Relaxed structures from a DFT study of an O vacancy near the interface of amorphous Al2O3 on amorphous In3GaZn2O8

They can include metastable forms and reference structures, such as a clean host or a free molecule. Learned potentials proposed many of the starting structures, and made any amorphous part.

A periodic cell (Al52Ga10In30O157Zn20, charge +1, net moment 1 μB), relaxed in r2SCAN:
269
Lattice="11 0 0 0 11 0 0 0 26.1985" pbc="T T T"
O 7.587 9.504 0.205
O 0.363 10.093 0.164
In 8.271 3.511 0.478
Zn 3.62 0.322 0.718
In 2.619 3.709 0.664
O 5.638 7.186 0.697
Zn 6.909 0.227 0.754
Ga 5.778 5.265 1.02
In 9.462 9.268 0.999
O 6.035 3.17 1.119
In 3.531 7.479 1.103
O 1.385 7.8 1.128
In 10.925 6.269 1.23
O 9.221 5.084 1.378
O 3.898 5.229 1.437
Zn 0.046 2.296 1.574
O 3.331 9.666 1.686
O 9.195 2.196 1.791
O 3.449 1.953 1.864
Zn 1.398 9.725 1.964
O 9.571 7.635 2.261
O 5.921 0.001 2.446
O 1.368 3.462 2.409
O 0.898 0.71 2.545
In 5.457 2.034 2.726
O 8.938 10.472 2.672
O 6.525 5.476 2.764
Zn 8.511 5.549 3.118
O 4.097 7.361 3.179
Ga 2.305 1.725 3.384
Zn 4.194 4.965 3.399
O 0.644 6.46 3.486
In 4.186 9.597 3.592
Ga 10.463 10.98 3.553
Zn 8.999 2.514 3.671
O 0.422 9.371 3.731
O 7.238 1.867 4.009
Ga 10.277 7.741 3.963
In 6.197 7.062 4.099
O 4.856 3.366 4.162
In 0.775 4.466 4.187
In 7.28 10.675 4.191
O 3.373 0.403 4.29
O 9.593 4.263 4.312
Zn 2.438 7.069 4.285
O 8.346 7.002 4.571
O 5.931 9.053 4.575
O 2.805 5.229 4.726
O 10.112 1.239 4.81
O 1.717 2.617 4.931
O 2.994 8.612 5.36
Zn 1.19 9.269 5.633
O 8.644 9.91 5.639
In 6.096 2.556 5.667
O 10.639 7.951 5.796
O 6.186 0.467 6.004
O 5.512 6.486 6.018
Zn 4.078 0.446 6.086
Zn 0.937 1.706 6.44
In 2.794 4.013 6.424
In 9.481 4.285 6.421
O 0.62 4.85 6.368
In 8.533 7.963 6.503
O 4.198 2.337 6.599
In 9.514 0.449 6.7
O 7.437 3.668 6.802
In 4.593 8.179 6.882
O 0.604 10.698 6.918
Zn 0.297 6.592 7.082
O 10.184 2.462 7.279
Zn 6.005 5.156 7.295
O 9.279 6.142 7.51
O 4.295 10.181 7.559
O 6.892 8.551 7.707
O 1.893 2.641 7.881
O 1.43 7.856 7.928
O 4.117 4.642 8.014
In 6.417 10.742 7.986
O 8.321 0.635 8.377
Ga 0.693 9.52 8.392
In 3.889 2.45 8.697
O 5.895 1.704 8.892
In 7.675 2.795 8.873
O 4.425 7.778 9.002
O 9.947 9.273 8.988
O 6.71 4.889 9.085
In 0.245 3.001 9.187
Zn 8.575 5.585 9.286
O 9.338 3.826 9.744
Zn 2.071 7.46 9.729
In 6.505 7.994 9.758
In 3.929 9.881 9.755
O 1.778 9.608 9.883
O 3.414 0.882 9.963
O 10.93 1.091 9.985
In 4.645 5.294 9.978
O 6.088 10.034 10.051
In 9.167 0.077 10.284
O 1.677 3.87 10.423
O 8.396 7.178 10.405
Ga 10.008 8.104 10.46
Zn 1.62 0.461 10.619
O 4.464 3.291 10.665
O 0.345 6.916 10.671
Zn 5.757 1.634 10.886
O 7.867 1.682 10.909
O 3.054 6.41 11.001
O 5.891 6.483 11.187
Ga 2.874 2.982 11.608
O 9.728 9.535 11.652
In 1.256 5.421 11.902
In 9.009 2.991 12.042
O 3.726 9.499 11.967
O 2.029 1.463 12.229
Zn 7.704 6.499 12.216
In 4.42 7.444 12.325
O 10.716 3.987 12.496
O 5.293 1.189 12.675
O 7.865 4.643 12.716
O 6.197 8.521 12.772
Zn 5.494 10.304 12.776
O 2.849 4.3 12.863
O 9.982 1.363 13.262
Ga 9.883 8.97 13.397
Ga 0.802 1.479 13.566
O 8.669 7.56 13.585
In 2.44 9.454 13.618
O 0.597 8.408 13.78
O 0.775 5.712 14.041
O 3.337 7.521 14.024
Ga 5.882 1.975 14.202
Al 10.898 4.233 14.224
O 5.597 3.827 14.291
Al 7.377 4.231 14.348
O 7.704 2.432 14.38
Zn 3.795 4.485 14.428
O 1.354 0 14.512
In 7.108 8.563 14.637
O 0.924 2.897 14.729
O 6.347 10.531 14.677
O 9.386 9.951 14.896
Al 0.712 7.125 15.001
In 9.142 1.097 15.221
O 9.46 4.455 15.252
O 7.239 5.688 15.427
O 3.062 9.419 15.7
O 4.028 5.805 15.929
O 10.185 7.293 15.927
Al 3.615 7.668 15.864
O 5.254 1.594 15.953
Al 8.929 6.025 16.02
O 5.598 7.715 15.967
O 1.903 6.918 16.247
Al 1.823 10.568 16.224
Al 6.146 0.094 16.32
O 3.008 3.557 16.27
Al 9.748 8.996 16.388
Al 1.227 2.667 16.501
Al 5.726 5.899 16.455
O 10.393 2.086 16.688
Al 2.362 5.225 16.708
O 8.056 8.477 16.662
O 7.833 0.43 16.797
O 2.072 1.172 16.856
O 0.304 9.768 16.919
Al 4.539 2.904 16.955
O 0.658 4.359 17.012
Al 9.767 3.668 17.287
O 5.708 4.224 17.265
O 5.492 9.88 17.414
Al 6.511 8.307 17.521
O 8.875 5.254 17.622
O 8.032 2.949 17.767
O 3.839 7.794 17.87
O 6.582 6.458 18.007
Al 7.252 4.502 18.137
O 2.596 10.308 18.223
Al 7.917 1.303 18.329
Al 4.076 9.445 18.354
O 4.197 2.076 18.453
O 2.543 5.337 18.458
Al 2.545 1.177 18.697
Al 0.844 9.673 18.652
O 1.433 2.622 18.775
Al 2.688 7.002 18.948
O 10.201 3.555 19.128
Al 1.086 4.416 19.071
O 6.469 0.683 19.153
O 1.321 8.061 19.169
O 10.133 9.146 19.223
O 6.818 8.606 19.267
O 9.319 0.953 19.353
O 0.043 5.819 19.44
O 0.776 0.261 19.534
Al 10.876 1.918 19.502
Al 7.21 6.876 19.715
O 7.487 4.793 19.89
Al 9.431 5.092 19.914
Al 10.654 7.499 19.903
Al 5.069 1.624 19.965
O 8.919 6.87 20.057
O 4.529 9.429 20.141
Al 9.476 10.414 20.229
Al 6.378 10.08 20.275
O 3.334 0.955 20.407
O 3.421 6.842 20.543
O 1.819 4.367 20.906
O 5.929 6.465 20.894
O 5.907 2.906 20.97
O 7.973 10.279 21.055
O 0.436 1.959 21.249
Al 6.142 4.706 21.32
Al 4.821 7.84 21.28
Al 0.962 0.244 21.419
O 5.569 0.442 21.375
O 2.089 9.873 21.535
Al 3.795 10.556 21.462
O 9.851 4.671 21.606
Al 2.938 5.549 21.633
O 0.147 7.488 21.619
O 10.423 10.443 21.698
O 6.153 8.861 21.983
Al 1.362 3.141 22.088
O 4.362 4.646 22.215
Al 6.517 1.75 22.29
Al 1.709 8.197 22.37
Al 0.11 5.793 22.491
O 3.625 8.283 22.587
Al 7.562 9.626 22.636
O 8.182 2.342 22.697
O 7.191 4.897 22.83
O 1.875 6.342 22.802
O 2.772 2.462 22.995
Al 8.839 4.15 22.979
O 3.991 10.938 23.276
O 1.017 0.472 23.398
O 0.639 4.076 23.361
O 8.983 8.934 23.449
Al 10.454 10.034 23.387
Al 4.146 3.455 23.509
O 7.039 0.124 23.559
O 5.596 2.44 23.682
O 9.804 5.908 23.74
Al 2.661 0.895 23.841
O 0.759 8.864 23.842
Al 6.567 5.777 24.245
O 5.007 6.434 24.175
Al 4.15 7.91 24.203
Al 8.54 1.525 24.254
Al 5.421 10.793 24.318
Al 9.249 7.413 24.372
O 9.832 0.336 24.54
O 9.329 3.411 24.643
O 7.571 7.132 24.847
O 5.387 9.099 24.824
Al 0.069 3.834 24.985
Al 0.545 0.612 25.296
O 4.022 3.417 25.299
O 2.833 8.052 25.335
O 2.359 0.62 25.513
Al 5.705 2.586 25.568
O 6.639 4.629 25.592
Al 1.064 8.461 25.59
O 7.484 1.791 25.664
O 5.209 0.76 25.8
O 0.452 2.306 25.837
O 10.301 7.75 25.759
Al 6.559 8.216 25.83
O 0.925 4.896 26.123

A periodic cell (Al52Ga10In30O157Zn20, charge +1, net moment 1 μB), relaxed in r2SCAN:
269
Lattice="11 0 0 0 11 0 0 0 26.1985" pbc="T T T"
O 7.564 9.536 0.197
O 0.355 10.108 0.153
In 8.269 3.545 0.473
Zn 3.637 0.374 0.735
In 2.607 3.742 0.678
O 5.626 7.196 0.691
Zn 6.914 0.274 0.76
Ga 5.765 5.286 1.038
In 9.441 9.297 0.984
O 6.035 3.215 1.142
In 3.518 7.492 1.091
O 1.366 7.811 1.129
In 10.878 6.298 1.244
O 9.155 5.137 1.397
O 3.885 5.247 1.454
Zn 0.04 2.322 1.566
O 3.318 9.696 1.659
O 9.193 2.257 1.814
O 3.453 2.001 1.888
Zn 1.388 9.751 1.936
O 9.502 7.677 2.265
O 5.91 0.116 2.421
O 1.35 3.479 2.418
O 0.896 0.729 2.529
O 8.912 10.568 2.601
In 5.454 2.121 2.778
O 6.46 5.517 2.812
Zn 8.445 5.557 3.145
O 4.045 7.382 3.163
Ga 2.295 1.738 3.384
Zn 4.204 5.02 3.437
Ga 10.432 0.023 3.507
O 0.567 6.459 3.464
In 4.162 9.618 3.562
Zn 8.992 2.542 3.691
O 0.347 9.39 3.67
Ga 10.211 7.755 3.961
O 7.239 1.915 4.077
In 7.276 10.718 4.145
O 4.867 3.427 4.25
In 0.744 4.47 4.193
Zn 2.362 7.073 4.188
In 6.148 7.108 4.17
O 3.36 0.414 4.294
O 9.56 4.284 4.342
O 5.965 9.114 4.391
O 8.317 6.975 4.621
O 2.753 5.248 4.721
O 10.154 1.259 4.82
O 1.703 2.621 4.931
O 2.876 8.646 5.252
Zn 1.111 9.349 5.519
O 8.704 9.868 5.497
In 6.097 2.557 5.757
O 10.674 7.939 5.788
O 6.205 0.448 6.024
O 5.234 6.594 5.997
Zn 4.087 0.393 6.089
Zn 0.9 1.702 6.427
In 2.795 3.979 6.398
In 9.447 4.325 6.444
O 0.607 4.811 6.38
In 8.601 7.963 6.532
In 9.528 0.355 6.646
O 4.175 2.284 6.609
O 7.365 3.76 6.932
O 0.621 10.688 6.9
In 4.017 8.048 6.986
Zn 0.375 6.586 7.069
Zn 5.901 5.272 7.21
O 9.986 2.442 7.35
O 9.378 6.155 7.54
O 4.236 10.106 7.549
O 7.038 8.55 7.713
O 1.673 7.825 7.819
O 1.852 2.617 7.857
O 4.108 4.61 8.017
In 6.397 10.591 7.953
Ga 0.809 9.459 8.332
O 8.374 0.384 8.356
In 3.938 2.455 8.691
In 7.955 2.488 8.721
O 6.002 1.692 8.85
O 6.582 5.694 8.931
O 10.087 9.143 8.931
O 4.302 7.744 9.072
In 0.269 3.015 9.21
Zn 8.537 5.553 9.253
In 6.523 7.796 9.636
O 9.291 3.811 9.723
Zn 2.185 7.466 9.765
O 1.838 9.595 9.848
In 3.987 9.901 9.813
O 3.437 0.913 9.963
O 10.935 1.085 9.962
In 4.653 5.336 10.006
O 6.101 9.886 9.998
In 9.25 10.941 10.273
O 1.775 3.805 10.405
O 8.47 7.123 10.444
Ga 10.088 7.995 10.422
Zn 1.629 0.452 10.581
O 4.563 3.304 10.638
O 0.457 6.835 10.58
O 7.972 1.581 10.85
Zn 5.898 1.703 10.855
O 3.103 6.386 11.09
O 5.906 6.455 11.318
Ga 2.976 2.896 11.595
O 9.842 9.446 11.618
In 1.342 5.359 11.885
In 9.032 2.94 12.02
O 3.733 9.523 11.992
O 2.058 1.406 12.217
Zn 7.738 6.462 12.218
O 10.753 3.958 12.426
In 4.475 7.478 12.382
O 5.347 1.241 12.63
O 7.88 4.58 12.665
O 6.214 8.6 12.804
Zn 5.512 10.358 12.776
O 2.886 4.191 12.873
O 10.004 1.336 13.242
Ga 9.898 8.925 13.383
Ga 0.823 1.469 13.547
O 8.67 7.538 13.596
In 2.447 9.467 13.637
O 0.617 8.397 13.775
O 0.806 5.693 14.007
O 3.337 7.537 14.043
Ga 5.915 1.976 14.205
Al 10.896 4.229 14.156
O 5.651 3.828 14.302
Al 7.453 4.224 14.336
O 7.738 2.41 14.37
Zn 3.849 4.483 14.413
O 1.358 0.008 14.532
In 7.128 8.603 14.644
O 0.908 2.897 14.703
O 6.367 10.59 14.684
O 9.394 9.933 14.87
Al 0.737 7.104 14.98
O 9.421 4.486 15.11
In 9.156 1.079 15.211
O 7.242 5.703 15.399
O 3.066 9.429 15.722
O 4.042 5.806 15.922
O 10.203 7.285 15.903
Al 3.624 7.675 15.875
O 5.259 1.612 15.958
Al 8.94 6.019 15.961
O 5.608 7.73 15.97
O 1.909 6.908 16.244
Al 1.826 10.578 16.244
Al 6.156 0.118 16.335
O 3.007 3.559 16.263
Al 5.746 5.907 16.435
Al 9.767 8.986 16.369
Al 1.218 2.677 16.465
O 10.386 2.1 16.673
Al 2.373 5.221 16.704
O 8.071 8.498 16.661
O 7.848 0.436 16.808
O 2.051 1.19 16.874
O 0.301 9.775 16.928
Al 4.544 2.92 16.955
O 0.651 4.35 17.015
Al 9.775 3.65 17.344
O 5.718 4.237 17.265
O 5.499 9.892 17.414
Al 6.524 8.318 17.518
O 8.886 5.237 17.56
O 8.037 2.95 17.795
O 3.841 7.803 17.872
O 6.605 6.466 17.997
Al 7.264 4.517 18.125
O 2.595 10.323 18.229
Al 7.925 1.303 18.342
Al 4.078 9.458 18.349
O 4.197 2.092 18.454
O 2.546 5.34 18.457
Al 2.543 1.197 18.707
Al 0.843 9.684 18.664
O 1.434 2.633 18.823
Al 2.691 7.008 18.947
Al 1.096 4.422 19.084
O 6.468 0.69 19.157
O 10.197 3.558 19.159
O 1.323 8.066 19.166
O 10.14 9.154 19.243
O 6.823 8.615 19.267
O 9.326 0.961 19.369
O 0.042 5.819 19.443
Al 10.883 1.924 19.536
O 0.777 0.268 19.556
Al 7.217 6.885 19.709
O 7.5 4.809 19.883
Al 9.435 5.099 19.946
Al 10.659 7.504 19.904
Al 5.07 1.636 19.965
O 8.925 6.876 20.059
O 4.532 9.443 20.14
Al 9.48 10.421 20.242
Al 6.379 10.09 20.276
O 3.342 0.966 20.411
O 3.42 6.853 20.544
O 1.816 4.388 20.922
O 5.93 6.478 20.886
O 5.907 2.925 20.965
O 7.973 10.29 21.062
O 0.433 1.968 21.282
Al 6.141 4.723 21.317
Al 4.821 7.853 21.278
Al 0.961 0.253 21.44
O 5.574 0.459 21.384
O 2.089 9.886 21.544
Al 3.796 10.567 21.468
O 9.854 4.679 21.63
Al 2.939 5.568 21.643
O 0.153 7.492 21.62
O 10.42 10.455 21.716
O 6.151 8.874 21.987
Al 1.362 3.159 22.103
O 4.362 4.661 22.217
Al 6.507 1.779 22.29
Al 1.708 8.211 22.374
Al 0.116 5.808 22.509
O 3.625 8.304 22.583
Al 7.555 9.642 22.642
O 8.174 2.358 22.708
O 7.188 4.918 22.829
O 1.881 6.361 22.817
O 2.771 2.477 23.006
Al 8.829 4.162 22.993
O 3.99 10.957 23.283
O 1.022 0.476 23.418
O 0.649 4.099 23.378
Al 10.446 10.043 23.401
Al 4.14 3.478 23.518
O 8.973 8.949 23.458
O 7.044 0.142 23.576
O 5.593 2.469 23.687
O 9.807 5.931 23.751
O 0.748 8.867 23.845
Al 2.665 0.913 23.858
Al 6.554 5.793 24.245
O 4.996 6.454 24.166
Al 4.142 7.93 24.201
Al 8.509 1.512 24.254
Al 5.417 10.816 24.33
Al 9.235 7.428 24.378
O 9.823 0.351 24.545
O 9.32 3.445 24.654
O 5.374 9.12 24.829
O 7.558 7.146 24.853
Al 0.058 3.858 24.993
Al 0.543 0.632 25.298
O 4.011 3.446 25.309
O 2.82 8.061 25.331
O 2.358 0.653 25.532
Al 5.701 2.63 25.578
O 6.614 4.638 25.587
Al 1.051 8.468 25.591
O 7.48 1.822 25.676
O 5.203 0.801 25.795
O 0.438 2.325 25.836
O 10.281 7.771 25.768
Al 6.547 8.236 25.833
O 0.892 4.917 26.149

A periodic cell (Al52Ga10In30O157Zn20), relaxed in r2SCAN:
269
Lattice="11 0 0 0 11 0 0 0 26.1985" pbc="T T T"
O 0.359 10.184 0.2
O 7.539 9.55 0.277
In 8.265 3.552 0.419
In 2.564 3.837 0.578
O 5.6 7.212 0.636
Zn 3.591 0.495 0.794
Zn 6.865 0.288 0.87
O 9.268 5.258 0.909
Ga 5.737 5.308 1.053
In 3.522 7.557 1.067
O 1.374 7.86 1.134
In 9.414 9.25 1.084
O 6.003 3.242 1.208
In 0.112 6.169 1.264
O 3.857 5.313 1.392
Zn 0.024 2.55 1.591
O 3.299 9.789 1.707
O 9.167 2.346 1.838
O 3.334 2.148 1.929
Zn 1.364 9.807 1.958
O 1.05 4.122 2.124
O 9.374 7.622 2.409
O 5.859 0.269 2.53
O 0.854 0.921 2.541
Zn 8.522 5.782 2.633
O 8.89 10.63 2.625
O 6.593 5.653 2.731
In 5.394 2.295 2.965
O 3.949 7.376 3.139
Ga 2.355 1.634 3.448
Zn 4.006 5.308 3.409
Ga 10.386 0.213 3.513
O 0.575 6.667 3.47
In 4.306 9.597 3.535
Zn 8.857 2.733 3.695
O 0.283 9.543 3.66
O 9.497 4.546 3.909
In 0.709 4.65 4.117
Ga 10.181 7.847 4.074
O 6.172 8.984 4.106
O 7.168 1.998 4.193
O 4.571 3.692 4.232
Zn 2.297 7.266 4.232
In 7.316 10.736 4.221
O 3.464 0.418 4.301
In 6.38 6.96 4.407
O 1.739 2.798 4.726
O 10.088 1.458 4.825
O 2.583 5.458 4.893
O 8.48 7.067 4.981
O 2.931 8.81 5.237
Zn 1.156 9.508 5.46
O 8.865 9.965 5.57
O 7 4.628 5.831
O 10.849 7.974 5.846
In 8.985 5.129 5.911
O 6.282 0.291 6.049
In 3.27 3.858 6.039
O 5.089 6.758 6.014
Zn 4.234 0.36 6.086
In 6.565 2.518 6.165
Zn 0.52 2.668 6.245
O 0.086 4.733 6.16
O 4.475 2.229 6.575
In 9.76 0.42 6.739
In 8.875 8.243 6.883
Zn 0.429 6.434 7.036
In 3.882 8.071 7.043
O 0.702 10.574 6.989
Zn 5.847 5.411 7.177
O 10.088 2.344 7.506
O 1.944 2.873 7.63
O 4.254 10.104 7.597
O 9.432 6.286 7.662
O 1.759 7.629 7.83
O 7.081 8.568 7.836
O 4.205 4.564 7.975
In 6.439 10.57 8.056
Ga 0.84 9.272 8.272
O 8.461 0.256 8.431
In 3.902 2.432 8.621
In 8.031 2.448 8.646
O 10.105 8.9 8.81
O 5.928 1.506 8.92
O 6.617 5.658 8.909
O 4.305 7.747 9.122
In 0.346 2.926 9.158
Zn 8.575 5.453 9.244
In 6.514 7.733 9.688
O 9.359 3.758 9.807
Zn 2.227 7.386 9.824
O 1.8 9.481 9.826
In 3.933 9.922 9.777
O 3.255 0.925 9.898
In 4.702 5.24 9.982
O 10.901 1.079 10.096
O 6.05 9.823 10.183
O 1.781 3.677 10.413
Ga 10.093 7.878 10.395
In 9.222 10.943 10.37
O 8.473 7.028 10.484
Zn 1.544 0.311 10.622
O 4.565 3.225 10.607
O 0.494 6.769 10.639
O 7.972 1.589 10.864
Zn 5.945 1.745 10.864
O 3.139 6.244 11.093
O 5.917 6.363 11.341
Ga 2.984 2.726 11.553
O 9.858 9.365 11.575
In 1.379 5.241 11.904
O 3.689 9.412 11.922
In 9.107 2.945 11.963
O 2.078 1.249 12.255
Zn 7.751 6.38 12.253
Zn 5.596 10.237 12.314
In 4.461 7.386 12.378
O 10.781 3.938 12.521
O 5.386 1.093 12.575
O 7.891 4.502 12.725
O 6.185 8.534 12.83
O 2.877 4.016 12.853
O 10.019 1.303 13.259
Ga 9.917 8.848 13.364
Ga 0.84 1.397 13.579
O 8.647 7.507 13.604
In 2.481 9.434 13.63
O 0.633 8.327 13.764
O 3.333 7.5 14.036
O 0.91 5.607 14.071
Ga 5.958 1.666 14.232
Al 10.974 4.159 14.25
O 5.564 3.572 14.257
Al 7.275 4.064 14.303
O 7.73 2.324 14.446
Zn 3.794 4.264 14.434
In 7.126 8.655 14.632
O 1.345 10.917 14.554
O 6.452 10.665 14.728
O 0.96 2.799 14.762
O 9.404 9.874 14.848
Al 0.766 7.049 14.989
In 9.187 1.031 15.242
O 9.581 4.382 15.319
O 7.244 5.526 15.398
O 3.096 9.375 15.724
O 4.052 5.734 15.878
O 10.206 7.217 15.885
Al 3.644 7.618 15.861
O 5.634 7.661 15.943
O 5.282 1.525 16.043
Al 8.939 5.939 15.971
O 3.032 3.493 16.292
O 1.933 6.878 16.267
Al 9.773 8.922 16.346
Al 1.842 10.5 16.254
Al 6.22 0.075 16.423
Al 5.745 5.838 16.425
Al 1.251 2.605 16.545
O 8.075 8.442 16.642
O 10.422 2.03 16.735
Al 2.403 5.177 16.699
O 7.921 0.356 16.878
O 2.088 1.104 16.885
O 0.304 9.701 16.935
Al 4.56 2.843 16.988
O 0.702 4.315 17.035
Al 9.789 3.644 17.256
O 5.708 4.181 17.283
O 5.521 9.815 17.418
Al 6.534 8.246 17.511
O 8.881 5.223 17.61
O 8.047 2.909 17.775
O 3.871 7.742 17.868
O 6.599 6.413 17.986
Al 7.266 4.462 18.127
O 2.604 10.243 18.245
Al 7.945 1.278 18.376
Al 4.096 9.394 18.355
O 4.183 2.034 18.492
O 2.576 5.301 18.453
Al 2.539 1.118 18.726
Al 0.844 9.633 18.674
O 1.444 2.583 18.772
Al 2.704 6.967 18.942
O 10.21 3.533 19.131
Al 1.107 4.388 19.053
O 6.469 0.646 19.167
O 1.329 8.016 19.174
O 6.831 8.561 19.265
O 10.153 9.129 19.283
O 9.328 0.937 19.416
O 0.791 0.238 19.536
Al 10.884 1.895 19.494
O 0.064 5.784 19.465
Al 7.215 6.83 19.704
O 7.483 4.753 19.887
Al 9.439 5.066 19.906
Al 10.661 7.467 19.916
Al 5.051 1.567 19.988
O 8.926 6.836 20.025
O 4.537 9.389 20.146
Al 6.381 10.023 20.293
Al 9.475 10.391 20.276
O 3.321 0.894 20.444
O 3.438 6.821 20.541
O 1.857 4.335 20.877
O 5.933 6.431 20.883
O 5.881 2.863 20.983
O 7.966 10.252 21.086
O 0.444 1.947 21.245
Al 6.117 4.675 21.313
Al 4.831 7.806 21.288
Al 0.96 0.237 21.429
O 5.552 0.386 21.398
Al 3.778 10.482 21.513
O 9.783 4.709 21.639
Al 2.941 5.532 21.622
O 0.124 7.475 21.637
O 2.052 9.851 21.555
O 10.415 10.46 21.742
O 6.171 8.819 21.987
Al 1.383 3.129 22.065
O 4.363 4.628 22.214
Al 6.47 1.699 22.299
Al 1.681 8.191 22.388
Al 0.109 5.795 22.52
O 8.145 2.265 22.647
O 3.632 8.341 22.568
Al 7.553 9.609 22.676
O 7.165 4.865 22.83
O 1.895 6.352 22.78
Al 8.747 4.006 22.884
O 2.771 2.458 22.997
O 0.629 4.082 23.285
O 3.962 10.947 23.333
O 1 0.473 23.447
Al 10.457 10.074 23.441
Al 4.148 3.441 23.51
O 8.984 8.954 23.504
O 7.024 0.125 23.592
O 5.584 2.411 23.702
Al 2.635 0.92 23.886
O 9.979 5.955 23.893
O 0.733 8.859 23.864
O 5.021 6.492 24.095
Al 6.561 5.789 24.242
Al 4.156 7.963 24.192
Al 8.484 1.514 24.261
Al 5.401 10.847 24.377
O 9.269 3.418 24.544
Al 9.286 7.432 24.452
O 9.809 0.385 24.574
O 5.401 9.138 24.821
Al 10.977 4.038 24.9
O 7.579 7.139 24.857
O 4.021 3.451 25.295
O 2.829 8.14 25.323
Al 0.495 0.747 25.355
O 2.316 0.798 25.576
Al 5.686 2.645 25.624
O 6.568 4.623 25.586
Al 1.036 8.525 25.618
O 7.452 1.829 25.687
O 0.354 2.477 25.834
Al 6.566 8.251 25.83
O 5.18 0.814 25.856
O 1.046 5.082 25.865
O 10.268 7.863 25.858
